Relaxed structures from a DFT study of an adatom of Sn on free-standing monolayer 2H-WS2

They can include metastable forms and reference structures, such as a clean host or a free molecule. Learned potentials proposed many of the starting structures, and made any amorphous part.

A slab (S72SnW36, charge +2), relaxed in r2SCAN+rVV10:
109
Lattice="19.0199 0 0 -9.5099 16.4717 0 0 0 19" pbc="T T F"
S 3.172 1.831 7.024
S 6.339 1.832 7.004
S 9.51 1.831 6.993
S 12.682 1.832 7.004
S 15.848 1.831 7.023
S -1.588 4.563 7.021
S 1.589 4.563 7.021
S 4.757 4.572 7.004
S 7.926 4.575 6.991
S 11.095 4.575 6.991
S 14.264 4.573 7.004
S -3.171 7.317 6.998
S 0 7.31 7.004
S 3.171 7.317 6.998
S 6.342 7.32 6.993
S 9.51 7.32 6.991
S 12.679 7.32 6.993
S -4.758 10.066 6.998
S -1.586 10.065 6.995
S 1.587 10.065 6.995
S 4.759 10.066 6.998
S 7.928 10.066 7.004
S 11.092 10.066 7.004
S -6.352 12.814 7.021
S -3.179 12.816 7.004
S 0 12.813 6.995
S 3.18 12.816 7.004
S 6.352 12.814 7.021
S 9.51 12.809 7.024
S -4.763 15.565 7.021
S -1.587 15.559 6.998
S 1.588 15.559 6.998
S 4.764 15.565 7.021
S 0 1.821 7.07
S -7.932 15.561 7.07
S 7.933 15.561 7.07
W 0 0 8.63
W 3.191 0.023 8.603
W 6.348 0.004 8.571
W 9.51 0.003 8.559
W 12.673 0.004 8.571
W 15.829 0.023 8.603
W 7.93 2.749 8.56
W 11.091 2.749 8.56
W 1.616 2.751 8.603
W 4.768 2.752 8.58
W 14.252 2.752 8.58
W 17.405 2.751 8.603
W 0 5.487 8.58
W 3.178 5.495 8.571
W 6.346 5.492 8.56
W 9.51 5.49 8.555
W 12.675 5.492 8.56
W 15.843 5.495 8.571
W -1.586 8.235 8.561
W 1.587 8.235 8.561
W 4.758 8.234 8.559
W 7.926 8.23 8.56
W 11.094 8.23 8.56
W 14.263 8.234 8.559
W -3.171 10.98 8.561
W 0 10.981 8.557
W 3.172 10.98 8.561
W 6.34 10.972 8.571
W 9.51 10.966 8.58
W 12.68 10.972 8.571
W -4.757 13.728 8.58
W -1.584 13.728 8.561
W 1.585 13.728 8.561
W 4.758 13.728 8.579
W 7.935 13.696 8.603
W 11.086 13.696 8.603
S 6.36 1.836 10.134
S 9.51 1.832 10.124
S 12.661 1.836 10.134
S -1.599 4.601 10.147
S 1.6 4.601 10.147
S 4.77 4.589 10.134
S 7.931 4.578 10.123
S 11.09 4.578 10.123
S 14.25 4.589 10.134
S -3.174 7.329 10.127
S 0 7.329 10.129
S 3.174 7.329 10.127
S 6.342 7.319 10.124
S 9.51 7.314 10.123
S 12.678 7.319 10.124
S 7.921 10.046 10.134
S 11.1 10.046 10.134
S -4.749 10.058 10.127
S -1.583 10.066 10.122
S 1.584 10.067 10.122
S 4.75 10.058 10.127
S -6.325 12.785 10.147
S -3.163 12.807 10.129
S 0 12.809 10.122
S 3.163 12.807 10.129
S 6.326 12.786 10.147
S -4.725 15.556 10.147
S -1.575 15.555 10.127
S 1.576 15.555 10.127
S 4.726 15.556 10.147
S 0 1.9 10.175
S 3.206 1.851 10.168
S 15.814 1.851 10.168
S 9.51 12.769 10.168
S -7.863 15.521 10.174
S 7.864 15.521 10.174
Sn 0 0 12.009

A slab (S72SnW36, net moment 2 μB), relaxed in r2SCAN+rVV10:
109
Lattice="19.0199 0 0 -9.5099 16.4717 0 0 0 19" pbc="T T F"
S 0.001 1.83 6.673
S 3.178 1.828 6.659
S 6.343 1.829 6.67
S 9.511 1.829 6.672
S 12.678 1.829 6.67
S 15.843 1.829 6.659
S -1.587 4.583 6.659
S 1.588 4.582 6.66
S 4.756 4.575 6.67
S 7.926 4.575 6.671
S 11.095 4.575 6.67
S 14.264 4.576 6.669
S -3.17 7.323 6.67
S 0.001 7.321 6.672
S 3.171 7.323 6.67
S 6.34 7.321 6.671
S 9.51 7.32 6.671
S 12.68 7.321 6.67
S -4.754 10.066 6.672
S -1.584 10.067 6.673
S 1.585 10.067 6.673
S 4.755 10.066 6.673
S 7.925 10.065 6.671
S 11.095 10.065 6.671
S -6.338 12.809 6.67
S -3.169 12.811 6.673
S 0.001 12.811 6.674
S 3.17 12.811 6.673
S 6.339 12.81 6.67
S 9.51 12.81 6.67
S -7.919 15.551 6.659
S -4.754 15.556 6.672
S -1.583 15.555 6.673
S 1.586 15.556 6.673
S 4.756 15.556 6.672
S 7.921 15.551 6.659
W 3.165 0.003 8.23
W 6.341 0 8.234
W 9.511 -0.001 8.236
W 12.681 0.001 8.234
W 15.856 0.003 8.229
W 4.756 2.743 8.231
W 7.926 2.745 8.234
W 11.096 2.745 8.234
W 14.265 2.743 8.23
W 1.604 2.755 8.218
W 17.417 2.756 8.218
W -3.168 5.492 8.23
W 0.001 5.484 8.23
W 3.169 5.492 8.231
W 6.341 5.49 8.233
W 9.51 5.49 8.234
W 12.679 5.491 8.232
W -4.755 8.235 8.234
W -1.585 8.235 8.234
W 1.586 8.235 8.235
W 4.756 8.235 8.234
W 7.925 8.235 8.234
W 11.095 8.235 8.234
W -6.34 10.98 8.234
W -3.169 10.981 8.236
W 0.001 10.981 8.237
W 3.17 10.981 8.236
W 6.341 10.981 8.234
W 9.51 10.98 8.233
W -7.922 13.727 8.23
W -4.755 13.725 8.234
W -1.584 13.726 8.236
W 1.586 13.726 8.237
W 4.757 13.726 8.234
W 7.924 13.728 8.231
W 9.51 16.451 8.218
S 0 1.831 9.773
S 3.168 1.832 9.795
S 6.34 1.83 9.796
S 9.511 1.831 9.797
S 12.682 1.831 9.796
S 15.854 1.834 9.794
S -1.586 4.572 9.795
S 1.586 4.571 9.795
S 4.755 4.575 9.794
S 7.925 4.575 9.797
S 11.096 4.576 9.796
S 14.266 4.575 9.793
S -3.17 7.319 9.796
S 0 7.315 9.794
S 3.171 7.319 9.797
S 6.34 7.32 9.797
S 9.51 7.32 9.797
S 12.68 7.32 9.796
S -4.755 10.065 9.797
S -1.585 10.065 9.799
S 1.586 10.065 9.799
S 4.756 10.066 9.797
S 7.926 10.066 9.797
S 11.094 10.065 9.797
S -6.341 12.811 9.796
S -3.171 12.812 9.798
S 0.001 12.811 9.799
S 3.172 12.812 9.799
S 6.342 12.812 9.796
S 9.511 12.812 9.794
S -7.928 15.557 9.795
S -4.759 15.558 9.794
S -1.585 15.557 9.798
S 1.588 15.557 9.798
S 4.761 15.559 9.794
S 7.929 15.558 9.795
Sn -0.003 1.828 12.341

A slab (S72SnW36), relaxed in r2SCAN+rVV10:
109
Lattice="19.0199 0 0 -9.5099 16.4717 0 0 0 19" pbc="T T F"
S 15.837 1.837 6.845
S 0.003 1.832 6.909
S 3.165 1.834 6.894
S 6.337 1.833 6.887
S 9.506 1.831 6.881
S 12.676 1.83 6.876
S -1.583 4.577 6.884
S 1.59 4.57 6.902
S 4.752 4.577 6.897
S 7.921 4.578 6.888
S 11.09 4.578 6.879
S 14.263 4.579 6.876
S -3.167 7.322 6.884
S 0.004 7.314 6.897
S 3.171 7.319 6.899
S 6.338 7.322 6.895
S 9.506 7.323 6.888
S 12.677 7.324 6.882
S -4.755 10.066 6.884
S -1.581 10.064 6.888
S 1.589 10.064 6.896
S 4.756 10.066 6.899
S 7.922 10.068 6.897
S 11.091 10.067 6.887
S -6.341 12.809 6.882
S -3.167 12.81 6.882
S 0.004 12.809 6.888
S 3.178 12.811 6.897
S 6.348 12.81 6.902
S 9.504 12.813 6.894
S -7.921 15.554 6.867
S -4.753 15.558 6.882
S -1.585 15.556 6.883
S 1.585 15.554 6.883
S 4.754 15.554 6.884
S 7.925 15.553 6.909
W 6.341 0.001 8.446
W 9.511 0.001 8.445
W 12.678 0.003 8.443
W 15.838 0.048 8.431
W 7.924 2.746 8.448
W 11.092 2.748 8.441
W 14.269 2.743 8.435
W 17.388 2.731 8.432
W 9.509 5.491 8.448
W 12.676 5.491 8.441
W 15.847 5.49 8.443
W -4.755 8.235 8.445
W 11.094 8.236 8.448
W -6.341 10.98 8.447
W -3.169 10.981 8.447
W -7.921 13.733 8.447
W -4.753 13.725 8.443
W -1.584 13.726 8.447
W -6.344 16.464 8.446
W 1.598 2.747 8.469
W 4.756 2.743 8.457
W 0.003 5.48 8.459
W 3.171 5.491 8.464
W 6.34 5.491 8.457
W -1.586 8.234 8.452
W 1.585 8.235 8.46
W 4.756 8.235 8.461
W 7.925 8.236 8.457
W 0.001 10.98 8.454
W 3.171 10.981 8.46
W 6.34 10.98 8.464
W 9.512 10.981 8.457
W 1.586 13.728 8.452
W 4.765 13.729 8.459
W 7.931 13.714 8.469
W -9.482 16.455 8.452
S -0.023 1.822 10.045
S 3.177 1.82 10.024
S 6.345 1.827 10.013
S 9.512 1.831 10.007
S 12.679 1.835 10.003
S 15.848 1.831 10.026
S -1.599 4.561 10.006
S 1.589 4.579 10.029
S 4.759 4.574 10.023
S 7.929 4.574 10.014
S 11.095 4.575 10.006
S 14.261 4.574 10.003
S -3.173 7.317 10.01
S -0.005 7.316 10.018
S 3.171 7.322 10.025
S 6.343 7.319 10.021
S 9.513 7.318 10.014
S 12.68 7.318 10.007
S -4.755 10.065 10.008
S -1.587 10.066 10.013
S 1.582 10.067 10.022
S 4.754 10.065 10.025
S 7.928 10.063 10.023
S 11.1 10.063 10.013
S -6.336 12.811 10.009
S -3.17 12.811 10.008
S -0.001 12.813 10.013
S 3.171 12.818 10.018
S 6.339 12.806 10.029
S 9.522 12.81 10.024
S -7.912 15.549 10.014
S -4.752 15.553 10.009
S -1.584 15.557 10.008
S 1.586 15.561 10.01
S 4.76 15.576 10.006
S 7.92 15.581 10.044
Sn 18.225 0.459 12.155

A slab (S72SnW36, charge +1, net moment 1 μB), relaxed in r2SCAN+rVV10:
109
Lattice="19.0199 0 0 -9.5099 16.4717 0 0 0 19" pbc="T T F"
S 0 1.83 6.848
S 9.51 1.828 6.85
S -1.587 4.573 6.844
S 1.588 4.573 6.844
S 4.757 4.572 6.845
S 7.926 4.571 6.844
S 11.095 4.571 6.844
S 14.263 4.572 6.845
S -3.17 7.32 6.841
S 0 7.321 6.84
S 3.171 7.32 6.841
S 6.34 7.317 6.84
S 9.51 7.316 6.84
S 12.681 7.317 6.84
S -4.754 10.066 6.844
S -1.585 10.069 6.844
S 1.586 10.069 6.844
S 4.755 10.066 6.844
S 7.924 10.062 6.842
S 11.097 10.062 6.842
S 9.51 12.804 6.845
S 3.176 1.825 6.856
S 6.341 1.828 6.854
S 12.68 1.828 6.853
S 15.845 1.825 6.856
S -6.339 12.811 6.854
S -3.173 12.817 6.854
S 0 12.815 6.85
S 3.174 12.817 6.854
S 6.34 12.811 6.854
S -7.92 15.558 6.879
S -4.758 15.563 6.864
S -1.586 15.558 6.854
S 1.586 15.558 6.854
S 4.758 15.563 6.864
S 7.921 15.558 6.879
W 0 0.018 8.42
W 3.184 0.014 8.435
W 6.344 0.002 8.422
W 9.51 0.001 8.416
W 12.677 0.002 8.422
W 15.837 0.014 8.435
W -1.588 2.748 8.412
W 1.588 2.748 8.412
W 4.759 2.749 8.417
W 7.927 2.746 8.413
W 11.094 2.746 8.413
W 14.261 2.749 8.417
W -3.172 5.491 8.406
W 0 5.491 8.405
W 3.173 5.491 8.406
W 6.342 5.49 8.406
W 9.51 5.488 8.406
W 12.679 5.49 8.406
W -4.755 8.234 8.405
W -1.585 8.236 8.404
W 1.586 8.236 8.404
W 4.756 8.234 8.405
W 7.925 8.23 8.404
W 11.095 8.23 8.404
W -3.17 10.98 8.41
W 0 10.982 8.409
W 3.171 10.98 8.41
W 6.34 10.975 8.411
W 9.51 10.969 8.408
W 12.681 10.975 8.411
W -4.757 13.728 8.422
W -1.584 13.727 8.416
W 1.585 13.727 8.416
W 4.758 13.728 8.422
W 7.933 13.703 8.418
W 11.087 13.703 8.418
S 3.176 1.848 9.987
S 6.346 1.836 9.981
S 9.51 1.833 9.978
S 12.675 1.835 9.981
S 15.844 1.848 9.987
S 0 1.853 9.976
S -1.586 4.583 9.97
S 1.587 4.583 9.97
S 4.758 4.583 9.973
S 7.927 4.578 9.972
S 11.094 4.578 9.972
S 14.263 4.583 9.973
S -3.17 7.322 9.968
S 0 7.322 9.967
S 3.17 7.322 9.968
S 6.341 7.319 9.968
S 9.51 7.317 9.968
S 12.68 7.319 9.968
S -4.753 10.06 9.971
S -1.584 10.063 9.97
S 1.585 10.063 9.97
S 4.754 10.06 9.971
S 7.925 10.053 9.97
S 11.096 10.053 9.97
S -6.338 12.797 9.98
S -3.168 12.807 9.978
S 0 12.808 9.977
S 3.169 12.807 9.978
S 6.339 12.797 9.981
S 9.51 12.786 9.981
S -7.924 15.537 9.987
S 7.924 15.537 9.987
S -4.741 15.556 9.99
S -1.58 15.556 9.981
S 1.581 15.556 9.981
S 4.742 15.556 9.99
Sn 9.51 15.635 12.16

A slab (S72SnW36, charge +2), relaxed in HSE06:
109
Lattice="18.9535 0 0 -9.4768 16.4142 0 0 0 19" pbc="T T F"
S 3.159 1.823 7.023
S 6.315 1.825 6.999
S 9.476 1.824 6.988
S 12.638 1.825 6.999
S 15.794 1.824 7.023
S -1.583 4.546 7.019
S 1.582 4.546 7.019
S 4.738 4.556 6.999
S 7.897 4.559 6.986
S 11.056 4.559 6.986
S 14.214 4.556 6.999
S -3.16 7.291 6.993
S 0 7.283 7
S 3.159 7.291 6.994
S 6.318 7.294 6.988
S 9.476 7.295 6.986
S 12.634 7.294 6.988
S -4.742 10.032 6.993
S -1.582 10.029 6.99
S 1.581 10.029 6.99
S 4.741 10.032 6.993
S 7.9 10.031 6.999
S 11.053 10.032 6.999
S -6.331 12.77 7.019
S -3.169 12.772 7
S 0 12.768 6.99
S 3.168 12.772 7
S 6.33 12.77 7.019
S 9.476 12.766 7.023
S -4.749 15.511 7.019
S -1.583 15.504 6.993
S 1.582 15.504 6.993
S 4.748 15.511 7.019
S -0.001 1.813 7.072
S -7.907 15.507 7.072
S 7.907 15.507 7.072
W 9.476 0.002 8.55
W 7.901 2.739 8.55
W 11.052 2.739 8.55
W 9.476 5.471 8.545
W 14.213 8.205 8.55
W 0 10.942 8.548
W 0 0 8.631
W 3.179 0.022 8.599
W 6.325 0.003 8.563
W 12.628 0.003 8.563
W 15.774 0.022 8.598
W 1.608 2.742 8.598
W 4.751 2.743 8.572
W 14.202 2.743 8.572
W 17.344 2.742 8.599
W 0 5.468 8.572
W 3.166 5.476 8.563
W 6.322 5.473 8.55
W 12.63 5.473 8.55
W 15.787 5.476 8.563
W -1.581 8.206 8.552
W 1.58 8.206 8.552
W 4.74 8.205 8.55
W 7.898 8.201 8.55
W 11.055 8.202 8.55
W -3.16 10.941 8.552
W 3.16 10.941 8.552
W 6.317 10.934 8.563
W 9.476 10.928 8.572
W 12.636 10.934 8.563
W 7.906 13.65 8.598
W 11.047 13.65 8.598
W -4.741 13.679 8.572
W -1.58 13.679 8.552
W 1.579 13.679 8.552
W 4.74 13.68 8.572
S 6.338 1.829 10.121
S 9.476 1.826 10.109
S 12.615 1.829 10.121
S -1.595 4.587 10.135
S 1.594 4.586 10.135
S 4.753 4.574 10.121
S 7.902 4.562 10.108
S 11.05 4.562 10.108
S 14.199 4.574 10.121
S -3.163 7.304 10.114
S 0 7.304 10.116
S 3.163 7.304 10.114
S 6.32 7.294 10.109
S 9.476 7.288 10.108
S 12.633 7.294 10.109
S -4.733 10.022 10.114
S -1.578 10.031 10.109
S 1.577 10.031 10.109
S 4.732 10.022 10.114
S 7.892 10.01 10.121
S 11.061 10.01 10.121
S -6.301 12.739 10.135
S 6.301 12.739 10.135
S -3.151 12.762 10.116
S 0 12.764 10.109
S 3.15 12.762 10.116
S -4.707 15.501 10.135
S -1.57 15.501 10.114
S 1.569 15.501 10.114
S 4.707 15.501 10.135
S 3.197 1.846 10.157
S 15.756 1.845 10.157
S 0 1.895 10.169
S 9.476 12.722 10.156
S -7.836 15.466 10.168
S 7.835 15.466 10.168
Sn 18.952 -0.001 12.014

A slab (S72SnW36, charge +1, net moment 1 μB), relaxed in HSE06:
109
Lattice="18.9535 0 0 -9.4768 16.4142 0 0 0 19" pbc="T T F"
S 0 1.823 6.836
S 3.164 1.818 6.843
S 6.318 1.822 6.838
S 9.477 1.822 6.834
S 12.636 1.821 6.838
S 15.79 1.818 6.843
S -1.581 4.557 6.829
S 1.582 4.557 6.829
S 4.74 4.556 6.83
S 7.898 4.556 6.828
S 11.056 4.556 6.828
S 14.214 4.556 6.83
S -3.159 7.295 6.825
S 0 7.296 6.824
S 3.16 7.295 6.825
S 6.318 7.293 6.824
S 9.477 7.291 6.824
S 12.636 7.293 6.824
S -4.738 10.032 6.829
S -1.58 10.035 6.828
S 1.58 10.035 6.828
S 4.738 10.032 6.829
S 7.896 10.028 6.828
S 11.058 10.028 6.828
S -6.318 12.768 6.84
S -3.163 12.773 6.838
S 0 12.771 6.834
S 3.163 12.773 6.838
S 6.318 12.768 6.84
S 9.477 12.761 6.833
S -4.742 15.509 6.85
S -1.581 15.504 6.839
S 1.581 15.504 6.839
S 4.743 15.509 6.85
S -7.893 15.505 6.866
S 7.893 15.505 6.866
W 0 0.017 8.404
W 3.171 0.013 8.418
W 6.321 0.002 8.402
W 9.477 0.002 8.396
W 12.633 0.002 8.402
W 15.783 0.013 8.418
W -1.582 2.739 8.394
W 1.583 2.739 8.394
W 4.742 2.74 8.397
W 7.899 2.737 8.392
W 11.055 2.737 8.392
W 14.212 2.74 8.397
W -3.161 5.473 8.386
W 0 5.473 8.385
W 3.161 5.473 8.386
W 6.32 5.471 8.386
W 9.477 5.47 8.385
W 12.634 5.471 8.386
W -4.739 8.206 8.384
W -1.58 8.208 8.383
W 1.58 8.208 8.384
W 4.739 8.206 8.384
W 7.897 8.202 8.384
W 11.056 8.202 8.384
W -3.159 10.943 8.39
W 0 10.944 8.388
W 3.16 10.943 8.39
W 6.317 10.938 8.391
W 9.477 10.932 8.389
W 12.637 10.938 8.391
W -4.74 13.68 8.403
W -1.579 13.68 8.396
W 1.579 13.68 8.396
W 4.741 13.68 8.403
W 7.904 13.658 8.402
W 11.049 13.658 8.402
S -1.581 4.569 9.946
S 1.581 4.569 9.946
S 4.741 4.568 9.948
S 7.899 4.563 9.947
S 11.055 4.563 9.947
S 14.213 4.568 9.948
S -3.159 7.297 9.943
S 0 7.297 9.942
S 3.159 7.297 9.943
S 6.318 7.294 9.943
S 9.477 7.292 9.943
S 12.636 7.294 9.943
S -4.736 10.025 9.947
S -1.579 10.029 9.945
S 1.579 10.029 9.945
S 4.737 10.025 9.947
S 7.896 10.019 9.946
S 11.058 10.019 9.946
S 0 1.848 9.954
S 3.166 1.844 9.963
S 6.324 1.83 9.957
S 9.477 1.827 9.953
S 12.63 1.83 9.957
S 15.788 1.844 9.963
S 9.477 12.742 9.958
S -6.314 12.752 9.957
S -3.156 12.762 9.954
S 0 12.763 9.951
S 3.157 12.762 9.954
S 6.315 12.752 9.957
S -7.899 15.485 9.966
S -4.724 15.502 9.966
S -1.574 15.502 9.957
S 1.575 15.502 9.957
S 4.724 15.502 9.966
S 7.899 15.485 9.966
Sn 9.477 15.579 12.176

A slab (S72SnW36, net moment 2 μB), relaxed in HSE06:
109
Lattice="18.9535 0 0 -9.4768 16.4142 0 0 0 19" pbc="T T F"
S 3.164 1.823 6.641
S 6.319 1.823 6.646
S 9.477 1.823 6.647
S 12.635 1.824 6.647
S 15.79 1.823 6.641
S -1.581 4.565 6.641
S 1.581 4.564 6.641
S 4.738 4.559 6.646
S 7.898 4.559 6.645
S 11.056 4.559 6.646
S 14.216 4.559 6.646
S -3.159 7.296 6.646
S 0 7.294 6.649
S 3.159 7.296 6.646
S 6.318 7.295 6.645
S 9.477 7.295 6.645
S 12.636 7.295 6.645
S -4.738 10.031 6.647
S -1.579 10.031 6.647
S 1.579 10.031 6.647
S 4.738 10.031 6.647
S 7.897 10.031 6.646
S 11.056 10.031 6.645
S -6.317 12.766 6.646
S -3.159 12.767 6.647
S 0 12.767 6.648
S 3.159 12.767 6.647
S 6.317 12.766 6.646
S 9.477 12.767 6.647
S -7.894 15.499 6.641
S -4.739 15.503 6.648
S -1.579 15.502 6.647
S 1.58 15.502 6.647
S 4.74 15.503 6.649
S 7.894 15.499 6.641
S 0 1.824 6.655
W 3.155 0.002 8.204
W 6.318 0 8.205
W 9.477 0 8.205
W 12.636 0.001 8.205
W 15.799 0.003 8.205
W 1.595 2.745 8.198
W 4.739 2.734 8.204
W 7.898 2.736 8.204
W 11.056 2.736 8.204
W 14.215 2.734 8.204
W 17.359 2.745 8.198
W -3.158 5.473 8.204
W 0 5.466 8.204
W 3.158 5.472 8.204
W 6.318 5.472 8.203
W 9.477 5.471 8.203
W 12.635 5.472 8.204
W -4.739 8.207 8.204
W -1.58 8.207 8.205
W 1.58 8.207 8.205
W 4.739 8.207 8.204
W 7.897 8.207 8.203
W 11.056 8.207 8.203
W -6.318 10.942 8.204
W -3.159 10.943 8.205
W 0 10.943 8.206
W 3.159 10.943 8.205
W 6.318 10.943 8.204
W 9.477 10.942 8.204
W -7.896 13.679 8.204
W -4.739 13.678 8.205
W -1.579 13.679 8.205
W 1.58 13.679 8.206
W 4.739 13.678 8.205
W 7.896 13.679 8.204
W 9.477 16.397 8.198
S 0 1.824 9.753
S 3.158 1.826 9.765
S 6.319 1.824 9.763
S 9.477 1.824 9.762
S 12.635 1.824 9.763
S 15.796 1.826 9.765
S -1.581 4.558 9.765
S 1.581 4.558 9.765
S 4.739 4.56 9.762
S 7.898 4.56 9.762
S 11.056 4.56 9.762
S 14.215 4.56 9.762
S -3.16 7.296 9.763
S 0 7.293 9.762
S 3.16 7.295 9.763
S 6.318 7.295 9.762
S 9.477 7.295 9.761
S 12.635 7.295 9.762
S -4.739 10.031 9.763
S -1.579 10.031 9.764
S 1.58 10.031 9.764
S 4.739 10.031 9.762
S 7.898 10.03 9.762
S 11.056 10.03 9.762
S -6.318 12.766 9.763
S -3.159 12.767 9.763
S 0 12.767 9.763
S 3.16 12.767 9.764
S 6.318 12.766 9.763
S 9.477 12.766 9.762
S -7.899 15.502 9.765
S -4.741 15.504 9.762
S -1.579 15.503 9.763
S 1.58 15.503 9.764
S 4.741 15.504 9.762
S 7.9 15.502 9.765
Sn 0.007 1.816 12.359

A slab (S72SnW36, charge -1, net moment 1 μB), relaxed in r2SCAN+rVV10:
109
Lattice="19.0199 0 0 -9.5099 16.4717 0 0 0 19" pbc="T T F"
S 0.004 1.832 6.681
S 3.178 1.829 6.661
S 6.344 1.829 6.671
S 9.512 1.83 6.672
S 12.679 1.83 6.671
S 15.846 1.828 6.662
S -1.585 4.583 6.662
S 1.589 4.582 6.661
S 4.758 4.577 6.671
S 7.927 4.576 6.67
S 11.097 4.575 6.671
S 14.267 4.576 6.67
S -3.168 7.322 6.671
S 0.003 7.321 6.672
S 3.172 7.323 6.671
S 6.343 7.321 6.67
S 9.513 7.322 6.671
S 12.682 7.322 6.67
S -4.751 10.067 6.672
S -1.583 10.067 6.672
S 1.587 10.066 6.673
S 4.757 10.067 6.672
S 7.927 10.066 6.671
S 11.098 10.065 6.671
S -6.337 12.81 6.671
S -3.167 12.811 6.672
S 0.003 12.812 6.674
S 3.171 12.812 6.673
S 6.341 12.809 6.671
S 9.513 12.811 6.67
S -7.918 15.551 6.662
S -4.753 15.558 6.672
S -1.583 15.557 6.673
S 1.587 15.556 6.673
S 4.759 15.558 6.673
S 7.922 15.552 6.662
W 3.168 0.004 8.229
W 6.342 0 8.232
W 9.512 0 8.233
W 12.682 0 8.232
W 15.858 0.004 8.229
W 4.756 2.744 8.23
W 7.928 2.747 8.231
W 11.096 2.746 8.231
W 14.268 2.744 8.229
W 1.609 2.759 8.221
W 17.416 2.758 8.22
W -3.167 5.491 8.229
W 0.003 5.486 8.229
W 3.17 5.491 8.23
W 6.343 5.492 8.23
W 9.512 5.49 8.231
W 12.682 5.492 8.23
W -4.754 8.237 8.231
W -1.582 8.237 8.232
W 1.587 8.236 8.232
W 4.759 8.236 8.231
W 7.926 8.236 8.231
W 11.098 8.236 8.231
W -6.337 10.98 8.231
W -3.167 10.982 8.233
W 0.002 10.98 8.233
W 3.172 10.981 8.233
W 6.342 10.98 8.231
W 9.513 10.981 8.23
W -7.922 13.728 8.229
W -4.752 13.727 8.232
W -1.584 13.727 8.233
W 1.588 13.727 8.233
W 4.757 13.727 8.232
W 7.927 13.728 8.229
W 9.512 16.448 8.22
S 0.003 1.831 9.764
S 3.171 1.833 9.793
S 6.342 1.83 9.791
S 9.512 1.832 9.792
S 12.681 1.831 9.791
S 15.853 1.832 9.792
S -1.584 4.574 9.792
S 1.588 4.574 9.793
S 4.758 4.577 9.79
S 7.926 4.577 9.791
S 11.098 4.576 9.791
S 14.267 4.576 9.79
S -3.168 7.32 9.791
S 0.003 7.317 9.79
S 3.172 7.321 9.791
S 6.343 7.32 9.791
S 9.513 7.322 9.791
S 12.682 7.321 9.791
S -4.752 10.067 9.792
S -1.583 10.066 9.793
S 1.588 10.065 9.793
S 4.758 10.066 9.792
S 7.928 10.066 9.791
S 11.097 10.066 9.791
S -6.339 12.812 9.791
S -3.168 12.811 9.793
S 0.003 12.812 9.793
S 3.172 12.812 9.793
S 6.343 12.81 9.791
S 9.513 12.812 9.79
S -7.925 15.556 9.792
S -4.756 15.56 9.79
S -1.584 15.558 9.793
S 1.588 15.557 9.793
S 4.762 15.56 9.79
S 7.929 15.557 9.792
Sn 0.003 1.84 12.339

A slab (S72SnW36, charge -1, net moment 1 μB), relaxed in r2SCAN+rVV10:
109
Lattice="19.0199 0 0 -9.5099 16.4717 0 0 0 19" pbc="T T F"
S -0.005 1.826 6.683
S 3.174 1.826 6.663
S 6.338 1.829 6.673
S 9.506 1.827 6.674
S 12.676 1.827 6.674
S 15.839 1.826 6.663
S -1.59 4.579 6.663
S 1.583 4.58 6.663
S 4.751 4.573 6.672
S 7.922 4.573 6.673
S 11.091 4.573 6.672
S 14.26 4.573 6.672
S -3.174 7.321 6.673
S -0.004 7.317 6.674
S 3.168 7.32 6.673
S 6.336 7.319 6.673
S 9.505 7.318 6.673
S 12.677 7.318 6.672
S -4.759 10.063 6.673
S -1.588 10.064 6.674
S 1.581 10.065 6.674
S 4.75 10.064 6.673
S 7.921 10.063 6.671
S 11.091 10.064 6.671
S -6.341 12.807 6.672
S -3.173 12.81 6.674
S -0.004 12.808 6.675
S 3.166 12.809 6.674
S 6.335 12.809 6.674
S 9.506 12.808 6.672
S -7.924 15.549 6.662
S 7.916 15.549 6.663
S -4.76 15.555 6.674
S -1.588 15.554 6.674
S 1.581 15.554 6.674
S 4.751 15.554 6.674
W 3.16 0 8.23
W 15.85 0 8.231
W 4.75 2.742 8.231
W 7.923 2.743 8.233
W 11.09 2.744 8.233
W 14.263 2.742 8.231
W 1.602 2.755 8.221
W 17.408 2.756 8.222
W -0.005 5.481 8.231
W 3.165 5.487 8.231
W 6.336 5.488 8.232
W 9.507 5.487 8.232
W 12.675 5.488 8.232
W 15.848 5.488 8.231
W -1.588 8.234 8.233
W 1.581 8.234 8.234
W 4.753 8.235 8.233
W 7.921 8.235 8.232
W 11.092 8.234 8.232
W 14.26 8.234 8.232
W -3.174 10.978 8.233
W -0.003 10.977 8.234
W 3.166 10.979 8.234
W 6.337 10.976 8.233
W 9.506 10.977 8.232
W 12.675 10.977 8.232
W -4.758 13.725 8.233
W -1.589 13.725 8.234
W 1.582 13.725 8.235
W 4.75 13.724 8.234
W 7.921 13.726 8.231
W 11.092 13.726 8.23
W 9.506 16.442 8.222
W -3.173 16.469 8.233
W -0.004 16.469 8.234
W 3.166 16.468 8.234
S -0.004 1.826 9.764
S 3.165 1.83 9.793
S 6.336 1.83 9.792
S 9.506 1.828 9.794
S 12.678 1.828 9.792
S 15.847 1.83 9.794
S -1.59 4.571 9.794
S 1.583 4.571 9.793
S 4.751 4.573 9.791
S 7.922 4.573 9.793
S 11.091 4.574 9.793
S 14.26 4.573 9.791
S -3.174 7.319 9.792
S -0.004 7.313 9.791
S 3.168 7.317 9.792
S 6.337 7.319 9.792
S 9.506 7.318 9.792
S 12.677 7.318 9.792
S -4.76 10.063 9.793
S -1.588 10.063 9.794
S 1.581 10.063 9.795
S 4.751 10.063 9.794
S 7.922 10.063 9.793
S 11.091 10.064 9.792
S -6.343 12.808 9.791
S -3.175 12.81 9.794
S -0.005 12.808 9.794
S 3.167 12.809 9.795
S 6.337 12.81 9.792
S 9.506 12.808 9.791
S -7.931 15.554 9.794
S -4.763 15.556 9.791
S -1.589 15.554 9.795
S 1.581 15.555 9.795
S 4.754 15.556 9.793
S 7.923 15.553 9.794
Sn -0.005 1.822 12.338
